Relaxed surfaces of SrY2O4 (Pnma)

Miller indices refer to the conventional cell with roughly a = 10.1 Å, b = 3.4 Å, c = 11.9 Å. A slab's termination, or an adsorbate's site, needn't be the most stable one. Unless it was free, the lattice is the bulk crystal's, which may come from another functional.

A (001) slab (16 O, 4 Sr and 8 Y atoms), relaxed in RPBE:
28
Lattice="3.4509 0 0 0 10.2957 0 0 0 26.6743" pbc="T T F"
O 0.863 5.278 7.975
O 2.588 2.139 8.592
Sr 0.863 7.524 8.724
Y 2.588 4.37 8.939
Y 0.863 0.848 8.977
O 2.588 9.46 9.054
O 2.588 6.512 10.251
O 0.863 3.899 10.707
O 0.863 0.666 11.125
Y 2.588 9.426 11.638
Y 0.863 5.895 11.764
Sr 2.588 2.575 12.02
O 0.863 8.141 12.423
O 2.588 5.362 13.097
O 2.588 0.214 13.578
O 0.863 2.993 14.251
Sr 2.588 7.723 14.654
Y 0.863 0.747 14.91
Y 2.588 4.278 15.037
O 0.863 5.814 15.549
O 0.863 9.047 15.967
O 2.588 1.364 16.423
O 2.588 4.313 17.62
Y 0.863 5.996 17.697
Y 2.588 9.518 17.735
Sr 0.863 2.376 17.951
O 2.588 7.287 18.082
O 0.863 0.13 18.699

A (001) slab with H added as an adsorbate (1 H, 32 O, 8 Sr and 16 Y atoms, net moment 0.9 μB), relaxed in RPBE with the first 40 atoms held:
57
Lattice="6.9018 0 0 0 10.2957 0 0 0 26.6743" pbc="T T F"
O 0.863 5.278 6.725
O 4.314 5.278 6.725
O 2.588 2.139 7.342
O 6.039 2.139 7.342
Sr 0.863 7.524 7.474
Sr 4.314 7.524 7.474
Y 0.863 0.848 7.727
Y 4.314 0.848 7.727
Y 2.588 4.37 7.689
Y 6.039 4.37 7.689
O 2.588 9.46 7.804
O 6.039 9.46 7.804
O 2.588 6.512 9.001
O 6.039 6.512 9.001
O 0.863 3.899 9.457
O 4.314 3.899 9.457
O 0.863 0.666 9.875
O 4.314 0.666 9.875
Y 2.588 9.426 10.388
Y 6.039 9.426 10.388
Y 0.863 5.895 10.514
Y 4.314 5.895 10.514
Sr 2.588 2.575 10.77
Sr 6.039 2.575 10.77
O 0.863 8.141 11.173
O 4.314 8.141 11.173
O 2.588 5.362 11.847
O 6.039 5.362 11.847
O 2.588 0.214 12.328
O 6.039 0.214 12.328
O 0.863 2.993 13.001
O 4.314 2.993 13.001
Sr 2.588 7.723 13.404
Sr 6.039 7.723 13.404
Y 0.863 0.747 13.66
Y 4.314 0.747 13.66
Y 2.588 4.278 13.787
Y 6.039 4.278 13.787
O 0.863 5.814 14.299
O 4.314 5.814 14.299
O 4.313 9.042 14.74
O 0.863 9.062 14.764
O 2.572 1.25 15.239
O 6.056 1.25 15.239
O 2.583 4.251 16.193
O 6.044 4.251 16.192
Y 2.649 9.444 16.402
Y 5.978 9.444 16.403
Y 0.863 5.947 16.453
Y 4.314 5.898 16.456
Sr 0.863 2.474 16.734
Sr 4.314 2.337 16.822
O 2.599 7.253 16.751
O 6.028 7.253 16.751
O 4.314 0.001 17.449
O 0.863 0.043 17.661
H 0.862 10.261 18.628
